Relaxed structures: GaP/AlP on GaAs0.75P0.25(110)

Each layer is strained to the substrate's lattice, and an alloy is one quasirandom cell.

A superlattice of the two layers (Al8Ga8P16), relaxed in r2SCAN:
32
Lattice="3.9577 0 0 0 5.597 0 0 0 30.4105" pbc="T T T"
P 1.979 4.21 0.94
Ga 0 5.583 0.944
P 0 1.41 2.841
Ga 1.979 2.782 2.839
P 1.979 4.205 4.738
Ga 0 5.578 4.737
P 0 1.406 6.635
Ga 1.979 2.778 6.635
P 1.979 4.204 8.533
Ga 0 5.577 8.532
P 0 1.407 10.429
Ga 1.979 2.779 10.431
P 1.979 4.208 12.326
Ga 0 5.581 12.328
P 0 1.412 14.227
Ga 1.979 2.785 14.224
P 1.979 4.214 16.128
Al 0 5.583 16.126
P 0 1.417 18.029
Al 1.979 2.788 18.029
P 1.979 4.217 19.932
Al 0 5.589 19.933
P 0 1.419 21.837
Al 1.979 2.791 21.837
P 1.979 4.218 23.741
Al 0 5.59 23.741
P 0 1.419 25.646
Al 1.979 2.79 25.645
P 1.979 4.215 27.549
Al 0 5.586 27.549
P 0 1.415 29.45
Al 1.979 2.785 29.452
